Relaxed structures from a DFT study of these cases:
- the reaction Hf* + F* + CH3SH(g) → Hf(SCH3)* + HF(g) at a top Hf atom (originally bonded to 6 F) on HfF4(100)
- the reaction Hf(SCH3)* + 3 F* → Hf vacancy + HfF3(SCH3)(g) at a top Hf atom (originally bonded to 6 F) on HfF4(100)
- the reaction Hf* + 4 F* → Hf vacancy + HfF4(g) at a top Hf atom (originally bonded to 6 F) on HfF4(100)
- the reaction Hf* + 4 F* + CH3SH(g) → Hf vacancy + HfF3(SCH3)(g) + HF(g) at a top Hf atom (originally bonded to 6 F) on HfF4(100)
- the etch reaction HfF4(s) + CH3SH(g) → HfF3(SCH3)(g) + HF(g) of bulk HfF4 (C2/c)
- a top Hf atom (originally bonded to 6 F) carrying 1 SCH3 (the surface has 1 F fewer) on HfF4(100)

They can include metastable forms and reference structures, such as a clean host or a free molecule. Learned potentials proposed many of the starting structures, and made any amorphous part.

A slab (1 C, 127 F, 3 H, 32 Hf and 1 S atoms), relaxed in r2SCAN+rVV10 with the first 54 atoms held:
164
Lattice="12.5099 0 0 -3.1301 12.1119 0 0 0 32.5" pbc="T T F"
F 6.862 3.337 6
F -0.847 4.198 6.009
F -0.958 9.393 6
F 3.844 10.254 6.009
F 12.185 1.041 6.611
F 3.534 3.062 6.595
F 4.365 7.097 6.611
F 8.224 9.118 6.595
F 9.27 5.714 6.898
F 1.45 11.769 6.898
F 7.005 0.626 7.086
F -0.815 6.682 7.086
F 9.272 3.13 7.294
F 1.452 9.186 7.294
Hf 7.364 2.529 7.61
Hf 10.753 4.718 7.566
Hf -0.456 8.585 7.61
Hf 2.933 10.774 7.566
F 1.586 2.205 8.095
F 6.276 8.261 8.095
F 4.196 5.037 8.199
F 8.885 11.093 8.199
F 5.468 2.561 8.308
F 10.158 8.617 8.308
F 11.482 2.902 8.389
F 3.661 8.958 8.389
Hf -0.117 1.059 8.47
Hf 3.429 3.119 8.461
Hf 4.573 7.115 8.47
Hf 8.118 9.175 8.461
F 7.421 4.031 8.985
F -0.319 5.206 9.028
F -0.399 10.087 8.985
F 4.371 11.262 9.028
F 1.973 4.347 9.243
F 6.662 10.404 9.243
F 10.512 0.708 9.254
F 3.602 1.217 9.28
F 8.157 1.512 9.276
F 6.129 6.044 9.302
F 2.691 6.764 9.254
F 8.292 7.274 9.28
F 0.337 7.568 9.277
F -1.691 12.1 9.302
F 9.638 5.04 9.384
F 1.818 11.096 9.384
F 0.243 1.979 10.409
F 4.248 3.604 10.396
Hf 7.881 5.522 10.368
Hf 1.084 5.927 10.354
F 4.932 8.034 10.41
F 8.938 9.661 10.396
Hf 0.06 11.578 10.368
Hf 5.774 11.983 10.354
F 7.153 0.311 11.407
F 6.284 4.602 11.411
F 2.778 5.4 11.417
F -0.665 6.363 11.409
F -1.535 10.656 11.41
F 7.468 11.457 11.416
F 4.666 0.393 11.498
F 2.29 0.924 11.521
F 9.436 1.51 11.521
F 8.66 3.913 11.465
F 0.611 4.203 11.453
F 9.353 6.447 11.503
F 6.979 6.98 11.519
F 1.619 7.568 11.52
F 0.842 9.975 11.473
F 5.301 10.26 11.456
F 0.003 0.39 12.344
Hf 0.915 2.274 12.335
Hf 4.385 4.429 12.312
F 4.69 6.448 12.346
Hf 5.605 8.327 12.333
Hf 9.075 10.484 12.309
F 2.785 3.084 12.37
F 7.473 9.141 12.366
F 5.168 2.572 12.735
F 11.425 2.573 12.711
F 3.605 8.635 12.709
F 9.857 8.628 12.73
Hf 5.961 0.711 13.106
F 7.554 2.066 13.104
Hf 9.432 2.87 13.129
F 10.338 4.754 13.069
Hf 10.653 6.768 13.11
F -0.265 8.123 13.088
Hf 1.613 8.922 13.133
F 2.508 10.811 13.085
F 0.899 3.617 13.937
F 5.702 4.764 13.919
F -0.213 5.781 13.934
F 5.591 9.66 13.943
F -2.116 10.816 13.917
F 4.484 11.827 13.914
F 4.004 0.519 13.976
F 9.743 0.986 14.028
F 1.597 1.222 14.036
F 8.093 4.187 14.019
F 3.181 4.914 13.978
F 8.715 6.58 13.991
F 1.919 7.042 14.029
F 6.296 7.272 14.032
F 0.271 10.223 14.043
F 7.87 10.966 13.976
F 6.072 1.417 15.032
F 10.193 3.21 15.046
F -1.739 7.51 15.032
Hf 1.433 5.271 15.083
Hf 7.156 5.69 15.089
F 2.387 9.254 15.053
Hf 6.116 11.323 15.068
Hf -0.669 11.745 15.083
F 8.305 0.775 16.13
F 2.323 3.68 16.057
F 0.483 6.833 16.144
F 7.019 9.747 16.065
F 6.75 3.904 16.17
F -0.165 4.434 16.166
F 8.899 5.218 16.207
F 5.409 5.989 16.183
F -1.078 9.993 16.202
F 4.524 10.479 16.163
F 1.094 11.289 16.188
F -2.451 12.063 16.155
F 2.805 1.167 16.412
F 7.524 7.241 16.397
F 10.573 0.031 16.453
F 2.758 6.098 16.461
Hf 6.881 2.011 16.969
Hf 10.461 4.123 16.981
Hf -0.94 8.074 16.971
Hf 2.632 10.184 16.976
F 11.516 2.291 17.134
F 4.869 2.408 17.054
F 9.56 8.498 17.066
F 8.802 2.893 17.246
F 3.677 8.365 17.231
F 0.969 8.962 17.231
F 6.208 0.076 17.345
F 10.879 6.139 17.342
Hf 12.014 0.46 17.827
Hf 2.922 2.679 17.87
Hf 4.202 6.51 17.862
Hf 7.617 8.746 17.87
F 4.061 4.496 18.075
F 8.782 10.578 18.149
F 5.964 7.372 18.32
F 1.26 1.261 18.362
F 1.578 3.848 18.553
F 6.288 9.938 18.566
F 6.851 2.217 18.83
F 10.545 4.039 18.848
F -0.964 8.27 18.834
F 2.624 10.158 18.853
F 11.093 0.744 19.432
F 3.658 1.939 19.432
F 8.338 8.003 19.439
S 3.258 6.634 20.038
H 4.471 8.786 20.013
C 3.901 8.205 20.733
H 3.048 8.79 21.064
H 4.534 7.941 21.577

A slab (1 C, 127 F, 3 H, 32 Hf and 1 S atoms), relaxed in r2SCAN+rVV10 with the first 54 atoms held:
164
Lattice="12.5099 0 0 -3.1301 12.1119 0 0 0 32.5" pbc="T T F"
F 6.862 3.337 6
F -0.847 4.198 6.009
F -0.958 9.393 6
F 3.844 10.254 6.009
F 12.185 1.041 6.611
F 3.534 3.062 6.595
F 4.365 7.097 6.611
F 8.224 9.118 6.595
F 9.27 5.714 6.898
F 1.45 11.769 6.898
F 7.005 0.626 7.086
F -0.815 6.682 7.086
F 9.272 3.13 7.294
F 1.452 9.186 7.294
Hf 7.364 2.529 7.61
Hf 10.753 4.718 7.566
Hf -0.456 8.585 7.61
Hf 2.933 10.774 7.566
F 1.586 2.205 8.095
F 6.276 8.261 8.095
F 4.196 5.037 8.199
F 8.885 11.093 8.199
F 5.468 2.561 8.308
F 10.158 8.617 8.308
F 11.482 2.902 8.389
F 3.661 8.958 8.389
Hf -0.117 1.059 8.47
Hf 3.429 3.119 8.461
Hf 4.573 7.115 8.47
Hf 8.118 9.175 8.461
F 7.421 4.031 8.985
F -0.319 5.206 9.028
F -0.399 10.087 8.985
F 4.371 11.262 9.028
F 1.973 4.347 9.243
F 6.662 10.404 9.243
F 10.512 0.708 9.254
F 3.602 1.217 9.28
F 8.157 1.512 9.276
F 6.129 6.044 9.302
F 2.691 6.764 9.254
F 8.292 7.274 9.28
F 0.337 7.568 9.277
F -1.691 12.1 9.302
F 9.638 5.04 9.384
F 1.818 11.096 9.384
F 0.243 1.979 10.409
F 4.248 3.604 10.396
Hf 7.881 5.522 10.368
Hf 1.084 5.927 10.354
F 4.932 8.034 10.41
F 8.938 9.661 10.396
Hf 0.06 11.578 10.368
Hf 5.774 11.983 10.354
F 7.155 0.31 11.413
F 6.285 4.601 11.419
F 2.779 5.4 11.414
F -0.673 6.361 11.397
F -1.537 10.654 11.408
F 7.471 11.459 11.414
F 4.668 0.397 11.5
F 2.287 0.918 11.518
F 9.427 1.512 11.523
F 8.659 3.916 11.468
F 0.61 4.204 11.456
F 9.347 6.449 11.506
F 6.976 6.98 11.518
F 1.625 7.572 11.511
F 0.84 9.98 11.477
F 5.302 10.261 11.459
Hf 0.912 2.267 12.331
Hf 4.384 4.427 12.312
F 4.689 6.448 12.344
Hf 5.607 8.329 12.334
Hf 9.077 10.484 12.309
F 0.002 0.39 12.351
F 2.779 3.081 12.352
F 7.474 9.142 12.363
F 5.163 2.573 12.747
F 11.416 2.577 12.704
F 3.611 8.637 12.708
F 9.853 8.629 12.734
Hf 5.962 0.708 13.111
F 7.548 2.072 13.113
Hf 9.425 2.876 13.134
F 10.328 4.759 13.079
Hf 10.653 6.772 13.104
F -0.266 8.124 13.061
Hf 1.618 8.916 13.132
F 2.508 10.808 13.084
F 0.885 3.591 13.936
F 5.683 4.78 13.942
F -0.203 5.777 13.897
F -2.103 10.81 13.918
F 4.481 11.826 13.925
F 4.01 0.501 13.974
F 9.74 0.99 14.019
F 1.619 1.215 14.026
F 8.08 4.203 14.027
F 3.165 4.89 13.963
F 8.716 6.59 14.011
F 1.914 7.034 14.01
F 6.289 7.274 14.031
F 5.611 9.664 13.953
F 7.878 10.971 13.974
F 0.277 10.196 14.064
F 6.056 1.426 15.041
F -1.702 7.507 15.023
F 2.416 9.241 15.049
F 10.17 3.216 15.055
Hf 1.418 5.25 15.056
Hf 7.143 5.707 15.105
Hf 6.131 11.332 15.075
Hf -0.657 11.737 15.087
F 8.29 0.785 16.129
F 2.297 3.663 16.066
F -0.197 4.449 16.129
F 0.505 6.821 16.14
F 7.067 9.807 16.113
F -2.445 12.1 16.13
F 6.728 3.923 16.181
F 8.876 5.249 16.232
F 5.394 6.044 16.232
F -1.063 10.006 16.233
F 4.552 10.484 16.169
F 1.12 11.268 16.186
F 10.579 0.111 16.42
F 2.831 1.151 16.417
F 2.781 6.071 16.367
F 7.485 7.294 16.389
Hf 6.866 2.018 16.975
Hf 10.441 4.142 16.985
Hf -0.903 8.072 16.967
F 9.602 8.469 17.036
Hf 2.673 10.169 16.974
F 4.856 2.437 17.088
F 11.534 2.346 17.15
F 8.785 2.906 17.241
F 3.758 8.332 17.177
F 1.014 8.944 17.231
F 10.89 6.145 17.34
F 6.206 0.071 17.353
Hf 12.015 0.497 17.804
Hf 2.883 2.651 17.883
Hf 4.121 6.465 17.868
Hf 7.702 8.757 17.904
F 8.808 10.637 18.077
F 3.946 4.479 18.168
F 1.285 1.213 18.374
F 1.481 3.781 18.528
F 6.26 9.828 18.567
F 6.856 2.198 18.839
F -0.916 8.24 18.83
F 2.745 10.082 18.845
F 10.498 4.069 18.854
S 6.354 6.736 18.97
F 11.078 0.755 19.407
F 3.134 6.817 19.424
F 3.627 1.954 19.462
F 8.619 8.469 19.536
H 5.557 8.314 20.621
C 6.016 7.33 20.665
H 5.357 6.619 21.156
H 6.977 7.379 21.169

A slab (1 C, 127 F, 3 H, 32 Hf and 1 S atoms), relaxed in r2SCAN+rVV10 with the first 54 atoms held:
164
Lattice="12.5099 0 0 -3.1301 12.1119 0 0 0 32.5" pbc="T T F"
F 6.862 3.337 6
F -0.847 4.198 6.009
F -0.958 9.393 6
F 3.844 10.254 6.009
F 12.185 1.041 6.611
F 3.534 3.062 6.595
F 4.365 7.097 6.611
F 8.224 9.118 6.595
F 9.27 5.714 6.898
F 1.45 11.769 6.898
F 7.005 0.626 7.086
F -0.815 6.682 7.086
F 9.272 3.13 7.294
F 1.452 9.186 7.294
Hf 7.364 2.529 7.61
Hf 10.753 4.718 7.566
Hf -0.456 8.585 7.61
Hf 2.933 10.774 7.566
F 1.586 2.205 8.095
F 6.276 8.261 8.095
F 4.196 5.037 8.199
F 8.885 11.093 8.199
F 5.468 2.561 8.308
F 10.158 8.617 8.308
F 11.482 2.902 8.389
F 3.661 8.958 8.389
Hf -0.117 1.059 8.47
Hf 3.429 3.119 8.461
Hf 4.573 7.115 8.47
Hf 8.118 9.175 8.461
F 7.421 4.031 8.985
F -0.319 5.206 9.028
F -0.399 10.087 8.985
F 4.371 11.262 9.028
F 1.973 4.347 9.243
F 6.662 10.404 9.243
F 10.512 0.708 9.254
F 3.602 1.217 9.28
F 8.157 1.512 9.276
F 6.129 6.044 9.302
F 2.691 6.764 9.254
F 8.292 7.274 9.28
F 0.337 7.568 9.277
F -1.691 12.1 9.302
F 9.638 5.04 9.384
F 1.818 11.096 9.384
F 0.243 1.979 10.409
F 4.248 3.604 10.396
Hf 7.881 5.522 10.368
Hf 1.084 5.927 10.354
F 4.932 8.034 10.41
F 8.938 9.661 10.396
Hf 0.06 11.578 10.368
Hf 5.774 11.983 10.354
F 7.156 0.314 11.412
F 6.286 4.601 11.418
F 2.778 5.398 11.415
F -0.666 6.36 11.407
F -1.535 10.655 11.41
F 7.468 11.456 11.414
F 4.667 0.397 11.497
F 2.289 0.921 11.521
F 9.433 1.51 11.523
F 8.66 3.91 11.459
F 0.609 4.203 11.452
F 9.353 6.447 11.501
F 6.979 6.979 11.521
F 1.621 7.568 11.519
F 0.84 9.975 11.471
F 5.3 10.26 11.456
F 0.004 0.389 12.343
Hf 0.914 2.273 12.333
Hf 4.385 4.428 12.312
F 4.689 6.447 12.341
Hf 5.604 8.327 12.335
Hf 9.075 10.484 12.309
F 2.784 3.082 12.364
F 7.472 9.141 12.369
F 5.169 2.574 12.745
F 11.423 2.569 12.713
F 3.604 8.633 12.709
F 9.855 8.628 12.73
Hf 5.959 0.71 13.111
F 7.552 2.066 13.121
Hf 9.43 2.872 13.128
F 10.343 4.752 13.062
Hf 10.653 6.768 13.106
F -0.268 8.125 13.076
Hf 1.612 8.923 13.131
F 2.506 10.812 13.076
F 0.896 3.618 13.932
F 5.686 4.775 13.935
F -0.217 5.788 13.944
F 5.591 9.661 13.943
F -2.115 10.816 13.918
F 4.48 11.823 13.92
F 4 0.515 13.969
F 9.74 0.987 14.03
F 1.599 1.224 14.035
F 8.089 4.205 13.998
F 3.173 4.909 13.967
F 8.724 6.581 13.995
F 1.91 7.047 14.029
F 6.284 7.266 14.038
F 0.267 10.218 14.048
F 7.869 10.974 13.971
F 6.058 1.4 15.047
F 10.179 3.213 15.045
F -1.725 7.524 15.029
F 2.388 9.266 15.046
Hf 1.437 5.266 15.078
Hf 7.158 5.691 15.094
Hf 6.118 11.324 15.071
Hf -0.668 11.748 15.085
F 8.299 0.775 16.133
F 2.31 3.67 16.06
F 6.761 3.88 16.144
F 7.036 9.753 16.052
F -2.45 12.079 16.148
F -0.169 4.429 16.158
F 8.887 5.206 16.215
F 0.501 6.819 16.173
F -1.08 10.003 16.214
F 4.532 10.476 16.173
F 1.1 11.292 16.187
F 5.438 5.972 16.261
F 2.819 1.169 16.412
F 2.802 6.078 16.407
F 7.559 7.265 16.35
F 10.568 0.036 16.459
Hf 6.878 2.007 16.978
Hf 10.46 4.117 16.98
Hf -0.938 8.073 16.959
Hf 2.639 10.185 16.976
F 11.516 2.29 17.129
F 4.867 2.432 17.075
F 9.579 8.5 17.084
F 3.639 8.34 17.178
F 0.964 8.966 17.216
F 8.805 2.887 17.263
F 10.872 6.136 17.319
F 6.208 0.072 17.371
Hf 12.016 0.459 17.828
Hf 2.912 2.679 17.873
Hf 4.207 6.53 17.886
Hf 7.617 8.748 17.865
F 3.999 4.512 18.121
F 8.801 10.584 18.145
F 6.018 7.37 18.264
F 1.269 1.251 18.356
H 1.939 6.566 18.499
F 6.303 9.96 18.536
F 1.533 3.827 18.55
F 6.847 2.228 18.837
F 10.571 4.05 18.848
F -0.906 8.193 18.835
F 2.629 10.097 18.851
F 11.127 0.762 19.447
F 3.634 1.945 19.445
F 8.357 8.028 19.437
C 2.04 6.764 19.588
H 1.5 7.692 19.765
H 1.565 5.915 20.071
S 3.759 6.962 20.17

A slab (1 C, 127 F, 3 H, 32 Hf and 1 S atoms), relaxed in r2SCAN+rVV10 with the first 54 atoms held:
164
Lattice="12.5099 0 0 -3.1301 12.1119 0 0 0 32.5" pbc="T T F"
F 6.862 3.337 6
F -0.847 4.198 6.009
F -0.958 9.393 6
F 3.844 10.254 6.009
F 12.185 1.041 6.611
F 3.534 3.062 6.595
F 4.365 7.097 6.611
F 8.224 9.118 6.595
F 9.27 5.714 6.898
F 1.45 11.769 6.898
F 7.005 0.626 7.086
F -0.815 6.682 7.086
F 9.272 3.13 7.294
F 1.452 9.186 7.294
Hf 7.364 2.529 7.61
Hf 10.753 4.718 7.566
Hf -0.456 8.585 7.61
Hf 2.933 10.774 7.566
F 1.586 2.205 8.095
F 6.276 8.261 8.095
F 4.196 5.037 8.199
F 8.885 11.093 8.199
F 5.468 2.561 8.308
F 10.158 8.617 8.308
F 11.482 2.902 8.389
F 3.661 8.958 8.389
Hf -0.117 1.059 8.47
Hf 3.429 3.119 8.461
Hf 4.573 7.115 8.47
Hf 8.118 9.175 8.461
F 7.421 4.031 8.985
F -0.319 5.206 9.028
F -0.399 10.087 8.985
F 4.371 11.262 9.028
F 1.973 4.347 9.243
F 6.662 10.404 9.243
F 10.512 0.708 9.254
F 3.602 1.217 9.28
F 8.157 1.512 9.276
F 6.129 6.044 9.302
F 2.691 6.764 9.254
F 8.292 7.274 9.28
F 0.337 7.568 9.277
F -1.691 12.1 9.302
F 9.638 5.04 9.384
F 1.818 11.096 9.384
F 0.243 1.979 10.409
F 4.248 3.604 10.396
Hf 7.881 5.522 10.368
Hf 1.084 5.927 10.354
F 4.932 8.034 10.41
F 8.938 9.661 10.396
Hf 0.06 11.578 10.368
Hf 5.774 11.983 10.354
F 7.156 0.306 11.413
F 0.602 4.197 11.442
F 6.292 4.6 11.407
F 2.764 5.393 11.419
F -0.649 6.368 11.431
F -1.542 10.656 11.413
F 7.463 11.457 11.43
F 4.662 0.394 11.501
F 2.286 0.917 11.525
F 9.443 1.513 11.506
F 8.67 3.907 11.455
F 9.371 6.441 11.496
F 6.983 6.991 11.497
F 1.623 7.573 11.526
F 0.83 9.972 11.473
F 5.298 10.265 11.473
Hf 0.919 2.276 12.337
Hf 4.383 4.428 12.304
F 4.681 6.446 12.309
Hf 5.602 8.328 12.328
Hf 9.073 10.481 12.318
F 0 0.387 12.357
F 2.788 3.077 12.359
F 7.47 9.144 12.364
F 5.172 2.569 12.722
F 11.431 2.555 12.72
F 3.612 8.638 12.745
F 9.861 8.627 12.744
Hf 5.952 0.712 13.109
F 7.561 2.049 13.102
Hf 9.441 2.862 13.112
F 10.366 4.743 13.062
Hf 10.661 6.763 13.126
F -0.269 8.125 13.124
Hf 1.605 8.925 13.14
F 2.495 10.812 13.074
F 0.905 3.645 13.916
F 5.707 4.758 13.891
F 8.727 6.566 13.933
F -2.133 10.824 13.928
F 4.458 11.804 13.938
F 4.008 0.522 13.998
F 9.715 0.96 14.006
F 1.605 1.229 14.046
F 8.104 4.181 13.972
F 3.192 4.902 13.969
F -0.224 5.809 14
F 1.928 7.038 14.035
F 6.305 7.248 13.955
F 5.622 9.638 13.995
F 0.243 10.241 14.035
F 7.856 10.926 14.023
F 6.07 1.442 15.027
F 10.191 3.184 15.036
Hf 7.18 5.68 15.036
Hf 1.466 5.272 15.109
F -1.771 7.511 15.089
F 2.315 9.272 15.059
Hf 6.093 11.333 15.079
Hf -0.679 11.747 15.103
F 2.304 3.625 16.03
F 6.747 3.914 16.11
F 8.93 5.238 16.14
F 5.431 6.089 16.079
F 7.569 7.358 16.146
F 8.274 0.74 16.165
F -0.155 4.438 16.16
F 0.558 6.867 16.207
F -1.181 9.934 16.21
F 4.472 10.439 16.182
F 1.033 11.268 16.217
F -2.449 12.07 16.155
F 6.957 9.872 16.304
F 10.592 0.138 16.375
F 2.863 5.981 16.442
F 2.811 1.168 16.451
Hf 6.857 2.033 16.965
Hf 10.454 4.117 16.966
Hf -0.914 8.042 17.01
Hf 2.597 10.172 17.008
F 4.862 2.491 17.055
F 11.529 2.323 17.171
F 8.779 2.896 17.199
F 3.27 8.221 17.208
F 6.147 0.103 17.32
F 10.921 6.099 17.337
F 0.869 9.061 17.335
F 9.538 8.292 17.393
F 5.544 8.404 17.735
Hf 12.004 0.463 17.809
Hf 4.391 6.589 17.817
Hf 7.58 8.608 17.846
Hf 2.918 2.737 17.877
F 8.692 10.577 18.051
F 4.024 4.572 18.154
F 1.232 1.264 18.378
F 1.521 3.861 18.529
S 6.936 6.133 18.638
F 6.848 2.214 18.83
F 10.449 4.051 18.839
F -0.901 8.119 18.889
F 2.791 10.168 18.874
F 11 0.69 19.379
F 3.631 1.965 19.437
F 3.889 6.875 19.602
F 7.456 8.978 19.687
C 6.854 6.083 20.457
H 6.321 5.177 20.737
H 7.873 6.042 20.834
H 6.342 6.962 20.837

A molecule (1 C, 3 F, 3 H, 1 Hf and 1 S atoms), relaxed in r2SCAN+rVV10:
9
pbc="F F F"
Hf -0.601 0.406 1.255
F -1.786 -1.042 0.974
F -0.462 0.812 3.09
F -1.256 1.892 0.285
S 1.551 -0.185 0.398
C 0.757 -0.431 -1.244
H 0.899 -1.465 -1.548
H -0.321 -0.231 -1.253
H 1.219 0.245 -1.959
